Relaxed structures: Fm-3m Pb(100) on P42/mnm ZnF2(100)

6 cells of Pb(100) on 5 of ZnF2(100), with [01-3] along [012]; the film is strained by −0.2% and −0.5% in the plane and +0.8% along its normal. The learned potential PET-MAD placed the film on the substrate, for up to three pairs of terminations. DFT then relaxed up to 6 Å on each side of the interface, with the rest of the substrate held and the rest of the film rigid, and the same atoms of each slab alone.

The interface (F80Pb30Zn40), relaxed in r2SCAN+rVV10:
150
Lattice="-6.264 4.683 0 -3.132 -9.3659 0 0 0 44.8" pbc="T T F"
F -3.135 -7.641 6.907
F -6.267 -2.958 6.907
F -3.135 -2.958 6.907
F -6.267 1.724 6.907
F -3.135 1.725 6.907
Zn -4.7 -7.06 7.881
Zn -7.832 -2.377 7.881
Zn -4.7 -2.377 7.881
Zn -1.568 -2.377 7.881
Zn -4.7 2.306 7.881
F -6.265 -5.996 8.757
F -3.133 -5.996 8.757
F -6.265 -1.313 8.757
F -3.133 -1.313 8.757
F -6.265 3.37 8.757
F -7.829 -3.709 9.371
F -4.697 -3.709 9.371
F -1.565 -3.709 9.371
F -4.697 0.973 9.371
F -1.565 0.973 9.371
Zn -3.131 -9.36 10.256
Zn -6.263 -4.677 10.256
Zn -3.131 -4.677 10.256
Zn -6.263 0.006 10.256
Zn -3.131 0.006 10.256
F -7.829 -5.619 11.159
F -4.696 -5.619 11.159
F -7.829 -0.936 11.159
F -4.696 -0.935 11.159
F -1.564 -0.935 11.159
F -3.132 -7.956 11.694
F -6.264 -3.273 11.694
F -3.132 -3.273 11.694
F -6.264 1.41 11.694
F -3.132 1.41 11.694
Zn -4.698 -7.024 12.6
Zn -7.83 -2.341 12.6
Zn -4.698 -2.341 12.6
Zn -1.566 -2.341 12.6
Zn -4.698 2.342 12.6
F -6.264 -6.101 13.524
F -3.132 -6.101 13.524
F -6.264 -1.418 13.524
F -3.132 -1.418 13.524
F -6.264 3.265 13.524
F -7.83 -3.76 14.018
F -4.698 -3.759 14.018
F -1.566 -3.76 14.018
F -4.698 0.924 14.018
F -1.566 0.924 14.018
Zn -6.264 -4.683 14.942
Zn -3.132 -4.683 14.942
Zn -6.264 0 14.942
Zn -3.132 0 14.942
Zn 0 0 14.942
F -7.83 -5.606 15.865
F -4.698 -5.606 15.865
F -7.83 -0.924 15.865
F -4.698 -0.923 15.865
F -1.566 -0.923 15.865
F -3.132 -7.948 16.36
F -6.264 -3.265 16.36
F -3.132 -3.265 16.36
F -6.264 1.418 16.36
F -3.132 1.418 16.36
Zn -4.698 -7.024 17.283
Zn -7.83 -2.341 17.283
Zn -4.698 -2.341 17.283
Zn -1.566 -2.341 17.283
Zn -4.698 2.342 17.283
F -6.264 -6.101 18.206
F -3.132 -6.101 18.206
F -6.264 -1.418 18.206
F -3.132 -1.418 18.206
F -6.264 3.265 18.206
F -7.83 -3.76 18.701
F -4.698 -3.759 18.701
F -1.566 -3.76 18.701
F -4.698 0.924 18.701
F -1.566 0.924 18.701
Zn -6.264 -4.683 19.625
Zn -3.132 -4.683 19.625
Zn -6.264 0 19.625
Zn -3.132 0 19.625
Zn 0 0 19.625
F -7.832 -5.629 20.519
F -4.698 -5.628 20.521
F -7.828 -0.947 20.517
F -4.698 -0.947 20.52
F -1.565 -0.947 20.52
F -3.133 -7.978 21.086
F -6.262 -3.303 21.094
F -3.131 -3.301 21.093
F -6.262 1.384 21.094
F -3.132 1.383 21.092
Zn -4.696 -7.014 21.974
Zn -7.832 -2.333 21.967
Zn -4.697 -2.336 21.972
Zn -1.562 -2.33 21.972
Zn -4.699 2.352 21.972
F -6.267 -6.012 22.812
F -3.126 -6.011 22.819
F -6.265 -1.335 22.819
F -3.132 -1.336 22.816
F -6.262 3.346 22.84
F -7.838 -3.605 23.517
F -4.694 -3.598 23.536
F -1.564 -3.607 23.52
F -4.692 1.082 23.529
F -1.565 1.076 23.519
Zn -6.265 -4.697 24.303
Zn -3.119 -4.714 24.332
Zn -6.264 -0.019 24.313
Zn -3.128 -0.033 24.313
Zn -6.267 4.66 24.346
F -4.697 -5.474 25.196
F -4.707 -0.746 25.239
F -7.814 -5.388 25.274
F -7.814 -0.715 25.278
F -1.575 -0.73 25.264
Pb -2.255 -3.388 27.828
Pb -6.894 -2.199 27.81
Pb -5.371 2.611 27.8
Pb -3.715 -8.234 27.863
Pb -5.301 -5.101 27.894
Pb -3.715 -0.352 27.9
Pb -2.971 -5.857 30.185
Pb -6.127 0.281 30.186
Pb -7.686 -4.373 30.299
Pb -4.559 -2.767 30.31
Pb -1.396 -1.207 30.294
Pb -2.988 1.918 30.292
Pb -3.754 -8.245 32.743
Pb -5.32 -5.123 32.743
Pb -2.188 -3.562 32.743
Pb -6.886 -2.001 32.743
Pb -3.754 -0.44 32.743
Pb -5.32 2.682 32.743
Pb -2.971 -5.907 35.322
Pb -7.669 -4.346 35.322
Pb -4.537 -2.785 35.322
Pb -1.405 -1.224 35.322
Pb -6.103 0.337 35.322
Pb -2.971 1.898 35.322
Pb -3.753 -8.248 37.709
Pb -5.319 -5.126 37.709
Pb -2.187 -3.565 37.709
Pb -6.885 -2.004 37.709
Pb -3.753 -0.443 37.709
Pb -5.319 2.679 37.709

The strained slab of Fm-3m Pb(100) alone (Pb30), relaxed in r2SCAN+rVV10:
30
Lattice="-6.264 4.683 0 -3.132 -9.3659 0 0 0 23.04" pbc="T T F"
Pb -3.763 -8.248 6.62
Pb -5.332 -5.12 6.62
Pb -2.2 -3.556 6.62
Pb -6.895 -2.003 6.621
Pb -3.763 -0.44 6.619
Pb -5.331 2.686 6.619
Pb -2.981 -5.9 8.996
Pb -7.679 -4.34 9.003
Pb -4.546 -2.779 9.003
Pb -1.413 -1.22 9.002
Pb -6.112 0.342 8.998
Pb -2.98 1.903 8.998
Pb -3.76 -8.244 11.509
Pb -5.326 -5.122 11.509
Pb -2.194 -3.561 11.509
Pb -6.892 -2 11.509
Pb -3.76 -0.439 11.509
Pb -5.326 2.683 11.509
Pb -2.977 -5.906 14.088
Pb -7.675 -4.345 14.088
Pb -4.543 -2.784 14.088
Pb -1.411 -1.223 14.088
Pb -6.109 0.338 14.088
Pb -2.977 1.899 14.088
Pb -3.759 -8.247 16.475
Pb -5.325 -5.125 16.475
Pb -2.193 -3.564 16.475
Pb -6.891 -2.003 16.475
Pb -3.759 -0.442 16.475
Pb -5.325 2.68 16.475
